Relaxed structures: Fm-3m Cu(110) on P-1 HfZrO4(001) [baddeleyite (001)]

6 cells of Cu(110) on 2 of HfZrO4(001), with [1-10] along [100]; the film is strained by +1.4% and −3.0% in the plane and +1.5% along its normal. The learned potential PET-MAD placed the film on the substrate, for up to three pairs of terminations. DFT then relaxed up to 6 Å on each side of the interface, with the rest of the substrate held and the rest of the film rigid, and the same atoms of each slab alone.

The interface (Cu60Hf16O64Zr16), relaxed in r2SCAN+rVV10:
156
Lattice="5.1182 0 0 0.0249 10.3871 0 0 0 48" pbc="T T F"
O 2.811 3.72 7.338
O 2.823 8.914 7.338
O 5.106 1.075 7.681
O 5.119 6.268 7.681
Zr 1.569 5.01 8.235
Zr 1.582 10.203 8.235
Hf 3.939 2.479 8.516
Hf 3.952 7.673 8.516
O 0.357 3.677 8.997
O 0.369 8.871 8.997
O 2.361 1.356 9.404
O 2.374 6.55 9.404
O 2.75 3.999 9.909
O 2.763 9.192 9.909
O 4.689 1.725 10.445
O 4.702 6.919 10.445
Hf 1.266 2.856 10.82
Hf 1.278 8.049 10.82
Zr 3.507 0.26 11.201
Zr 3.519 5.453 11.201
O 0.067 4.308 11.565
O 0.08 9.502 11.565
O 1.918 1.36 12.161
O 1.931 6.553 12.161
O 2.393 3.861 12.47
O 2.406 9.055 12.47
O 4.216 0.894 13.156
O 4.229 6.088 13.156
Zr 0.838 4.999 13.432
Zr 0.851 10.193 13.432
Hf 3.048 2.41 13.86
Hf 3.06 7.604 13.86
O 4.775 3.48 14.137
O 4.788 8.674 14.137
O 1.483 1.296 14.84
O 1.496 6.489 14.84
O 1.979 3.943 15.056
O 1.992 9.136 15.056
O 3.805 1.758 15.76
O 3.818 6.952 15.76
Hf 0.415 2.828 16.037
Hf 0.427 8.021 16.037
Zr 2.624 0.239 16.465
Zr 2.637 5.433 16.465
O 4.364 4.344 16.74
O 4.377 9.538 16.74
O 1.045 1.368 17.452
O 1.057 6.561 17.452
O 1.555 3.859 17.668
O 1.568 9.053 17.668
O 3.354 0.883 18.38
O 3.366 6.077 18.38
Zr 5.094 4.988 18.655
Zr 5.106 10.182 18.655
Hf 2.185 2.399 19.083
Hf 2.198 7.593 19.083
O 3.913 3.469 19.361
O 3.925 8.663 19.361
O 0.621 1.284 20.064
O 0.633 6.478 20.064
O 1.117 3.932 20.28
O 1.129 9.125 20.28
O 2.943 1.747 20.984
O 2.955 6.941 20.984
Hf 4.67 2.817 21.261
Hf 4.683 8.01 21.261
Zr 1.762 0.228 21.689
Zr 1.774 5.422 21.689
O 3.502 4.333 21.964
O 3.514 9.526 21.964
O 0.211 6.554 22.65
O 0.197 1.357 22.661
O 0.685 3.857 22.938
O 0.698 9.054 22.956
O 2.522 0.902 23.565
O 2.526 6.096 23.579
Zr 4.229 4.987 23.9
Zr 4.224 10.16 23.914
Hf 1.32 2.36 24.303
Hf 1.336 7.561 24.307
O 3.014 3.516 24.626
O 3.068 8.65 24.639
O 4.923 1.229 25.232
O 4.945 6.454 25.208
O 0.251 3.9 25.646
O 0.289 9.07 25.704
O 2.207 1.574 26.118
O 2.181 6.788 26.192
Hf 3.769 2.758 26.492
Hf 3.802 7.956 26.545
Zr 1.041 5.365 26.943
Zr 1 0.219 26.951
O 2.748 9.494 27.282
O 2.608 4.071 27.464
O 4.996 1.789 27.744
O 4.648 6.508 27.697
Cu 2.635 3.038 29.301
Cu 2.705 9.705 29.282
Cu 0.091 2.883 29.35
Cu 0.181 6.342 29.494
Cu 2.718 6.306 29.465
Cu 0.143 9.707 29.452
Cu 1.431 1.126 30.495
Cu 3.918 1.137 30.549
Cu 1.376 4.6 30.63
Cu 3.995 4.58 30.667
Cu 1.448 8.053 30.653
Cu 3.973 8.062 30.663
Cu 2.675 2.854 31.832
Cu 2.705 9.813 31.847
Cu 0.136 2.815 31.852
Cu 0.13 6.344 31.939
Cu 2.705 6.305 31.928
Cu 0.142 9.828 31.905
Cu 1.406 1.136 33.15
Cu 3.957 1.143 33.151
Cu 1.407 4.574 33.172
Cu 3.974 4.567 33.18
Cu 1.422 8.084 33.171
Cu 3.975 8.083 33.183
Cu 0.126 2.857 34.425
Cu 2.686 2.852 34.417
Cu 0.137 6.327 34.432
Cu 2.691 6.334 34.427
Cu 0.143 9.803 34.44
Cu 2.704 9.809 34.422
Cu 1.402 1.137 35.709
Cu 3.961 1.137 35.709
Cu 1.41 4.6 35.709
Cu 3.969 4.6 35.709
Cu 1.418 8.062 35.709
Cu 3.977 8.062 35.709
Cu 0.127 2.869 36.963
Cu 2.686 2.869 36.963
Cu 0.135 6.331 36.963
Cu 2.694 6.331 36.963
Cu 0.143 9.793 36.963
Cu 2.702 9.793 36.963
Cu 1.405 1.138 38.219
Cu 3.965 1.138 38.219
Cu 1.414 4.6 38.219
Cu 3.973 4.6 38.219
Cu 1.422 8.063 38.219
Cu 3.981 8.063 38.219
Cu 0.128 2.867 39.519
Cu 2.688 2.867 39.519
Cu 0.137 6.329 39.519
Cu 2.696 6.329 39.519
Cu 0.145 9.792 39.519
Cu 2.704 9.792 39.519
Cu 1.403 1.136 40.686
Cu 3.962 1.136 40.686
Cu 1.412 4.598 40.686
Cu 3.971 4.598 40.686
Cu 1.42 8.06 40.686
Cu 3.979 8.06 40.686

The strained slab of Fm-3m Cu(110) alone (Cu60), relaxed in r2SCAN+rVV10:
60
Lattice="5.1182 0 0 0.0249 10.3871 0 0 0 25.6" pbc="T T F"
Cu 0.124 2.867 7.152
Cu 2.683 2.867 7.152
Cu 0.132 6.328 7.152
Cu 2.691 6.329 7.152
Cu 0.14 9.792 7.152
Cu 2.7 9.791 7.152
Cu 1.399 1.136 8.31
Cu 3.958 1.136 8.31
Cu 1.407 4.598 8.311
Cu 3.966 4.598 8.311
Cu 1.415 8.06 8.31
Cu 3.975 8.06 8.31
Cu 0.123 2.866 9.624
Cu 2.682 2.867 9.624
Cu 0.132 6.33 9.624
Cu 2.691 6.33 9.624
Cu 0.139 9.792 9.623
Cu 2.699 9.792 9.623
Cu 1.398 1.136 10.887
Cu 3.957 1.136 10.887
Cu 1.406 4.598 10.887
Cu 3.966 4.598 10.887
Cu 1.415 8.061 10.887
Cu 3.974 8.061 10.887
Cu 0.122 2.867 12.157
Cu 2.681 2.867 12.157
Cu 0.13 6.33 12.157
Cu 2.689 6.33 12.157
Cu 0.139 9.792 12.157
Cu 2.698 9.792 12.157
Cu 1.397 1.136 13.432
Cu 3.956 1.136 13.432
Cu 1.405 4.598 13.432
Cu 3.964 4.598 13.432
Cu 1.414 8.061 13.432
Cu 3.973 8.061 13.432
Cu 0.122 2.867 14.685
Cu 2.681 2.867 14.685
Cu 0.13 6.329 14.685
Cu 2.689 6.329 14.685
Cu 0.138 9.792 14.685
Cu 2.697 9.792 14.685
Cu 1.401 1.136 15.941
Cu 3.96 1.136 15.941
Cu 1.409 4.599 15.941
Cu 3.968 4.599 15.941
Cu 1.417 8.061 15.941
Cu 3.976 8.061 15.941
Cu 0.124 2.865 17.241
Cu 2.683 2.865 17.241
Cu 0.132 6.328 17.241
Cu 2.691 6.328 17.241
Cu 0.14 9.79 17.241
Cu 2.699 9.79 17.241
Cu 1.398 1.134 18.408
Cu 3.958 1.134 18.408
Cu 1.407 4.596 18.408
Cu 3.966 4.596 18.408
Cu 1.415 8.059 18.408
Cu 3.974 8.059 18.408

The interface (Cu60Hf16O64Zr16), relaxed in r2SCAN+rVV10:
156
Lattice="5.1182 0 0 0.0249 10.3871 0 0 0 48" pbc="T T F"
O 3.239 4.133 7.335
O 3.251 9.326 7.335
O 0.469 1.612 7.656
O 0.481 6.806 7.656
Hf 2.005 2.866 8.259
Hf 2.018 8.06 8.259
Zr 4.379 0.219 8.464
Zr 4.391 5.413 8.464
O 0.769 4.178 9
O 0.782 9.371 9
O 2.803 1.336 9.395
O 2.816 6.529 9.395
O 3.156 3.843 9.918
O 3.169 9.036 9.918
O 5.11 0.973 10.435
O 5.123 6.166 10.435
Zr 1.675 5.004 10.828
Zr 1.688 10.198 10.828
Hf 3.931 2.415 11.211
Hf 3.944 7.608 11.211
O 0.477 3.546 11.575
O 0.489 8.74 11.575
O 2.356 1.329 12.162
O 2.368 6.522 12.162
O 2.816 3.974 12.479
O 2.829 9.168 12.479
O 4.668 1.769 13.15
O 4.68 6.963 13.15
Hf 1.277 2.839 13.427
Hf 1.289 8.033 13.427
Zr 3.487 0.25 13.855
Zr 3.499 5.444 13.855
O 0.108 4.355 14.13
O 0.121 9.549 14.13
O 1.907 1.379 14.842
O 1.92 6.573 14.842
O 2.418 3.871 15.058
O 2.43 9.064 15.058
O 4.216 0.894 15.77
O 4.229 6.088 15.77
Zr 0.838 4.999 16.046
Zr 0.851 10.193 16.046
Hf 3.048 2.41 16.474
Hf 3.06 7.604 16.474
O 4.775 3.48 16.751
O 4.788 8.674 16.751
O 1.483 1.296 17.454
O 1.496 6.489 17.454
O 1.979 3.943 17.67
O 1.992 9.136 17.67
O 3.805 1.758 18.374
O 3.818 6.952 18.374
Hf 0.415 2.828 18.651
Hf 0.427 8.021 18.651
Zr 2.624 0.239 19.079
Zr 2.637 5.433 19.079
O 4.364 4.344 19.354
O 4.377 9.538 19.354
O 1.045 1.368 20.066
O 1.057 6.561 20.066
O 1.555 3.859 20.282
O 1.568 9.053 20.282
O 3.354 0.883 20.994
O 3.366 6.077 20.994
Zr 5.094 4.988 21.27
Zr 5.106 10.182 21.27
Hf 2.185 2.399 21.697
Hf 2.198 7.593 21.697
O 3.913 3.469 21.975
O 3.925 8.663 21.975
O 0.637 1.273 22.65
O 0.646 6.47 22.663
O 1.109 3.924 22.939
O 1.124 9.114 22.954
O 2.966 1.712 23.575
O 2.982 6.909 23.563
Hf 4.662 2.807 23.893
Hf 4.657 8.024 23.907
Zr 1.775 0.236 24.307
Zr 1.772 5.443 24.302
O 3.455 4.261 24.642
O 3.524 9.52 24.654
O 0.267 1.365 25.207
O 0.248 6.59 25.24
O 0.679 3.882 25.646
O 0.723 9.094 25.699
O 2.645 6.232 26.124
O 2.608 1.012 26.208
Zr 4.188 5.023 26.539
Zr 4.249 10.206 26.607
Hf 1.45 2.426 26.902
Hf 1.422 7.575 26.927
O 3.117 8.675 27.274
O 2.956 3.726 27.488
O 5.054 1.366 27.681
O 0.322 6.037 27.749
Cu 2.988 4.795 29.302
Cu 3.042 8.534 29.267
Cu 0.446 4.958 29.363
Cu 0.483 8.539 29.398
Cu 0.511 1.543 29.49
Cu 3.047 1.573 29.47
Cu 1.788 6.73 30.483
Cu 4.276 6.717 30.533
Cu 1.793 10.191 30.628
Cu 4.321 10.183 30.632
Cu 1.717 3.26 30.658
Cu 4.336 3.278 30.684
Cu 3.023 5.011 31.833
Cu 3.044 8.433 31.828
Cu 0.462 1.503 31.932
Cu 3.036 1.543 31.926
Cu 0.483 5.05 31.857
Cu 0.481 8.417 31.874
Cu 1.761 6.731 33.141
Cu 4.314 6.725 33.143
Cu 1.747 3.28 33.175
Cu 4.314 3.286 33.18
Cu 1.77 10.152 33.158
Cu 4.324 10.154 33.168
Cu 0.468 1.524 34.425
Cu 3.023 1.517 34.419
Cu 0.473 5.003 34.419
Cu 3.034 5.009 34.408
Cu 0.482 8.442 34.431
Cu 3.043 8.437 34.415
Cu 1.75 3.257 35.702
Cu 4.309 3.257 35.702
Cu 1.758 6.719 35.702
Cu 4.317 6.719 35.702
Cu 1.766 10.181 35.702
Cu 4.325 10.181 35.702
Cu 0.466 1.526 36.956
Cu 3.025 1.526 36.956
Cu 0.474 4.988 36.956
Cu 3.034 4.988 36.956
Cu 0.483 8.45 36.956
Cu 3.042 8.45 36.956
Cu 1.753 3.257 38.212
Cu 4.312 3.257 38.212
Cu 1.762 6.72 38.212
Cu 4.321 6.72 38.212
Cu 1.77 10.182 38.212
Cu 4.329 10.182 38.212
Cu 0.468 1.524 39.512
Cu 3.027 1.524 39.512
Cu 0.476 4.986 39.512
Cu 3.035 4.986 39.512
Cu 0.484 8.449 39.512
Cu 3.044 8.449 39.512
Cu 1.751 3.255 40.679
Cu 4.31 3.255 40.679
Cu 1.759 6.717 40.679
Cu 4.319 6.717 40.679
Cu 1.768 10.18 40.679
Cu 4.327 10.18 40.679
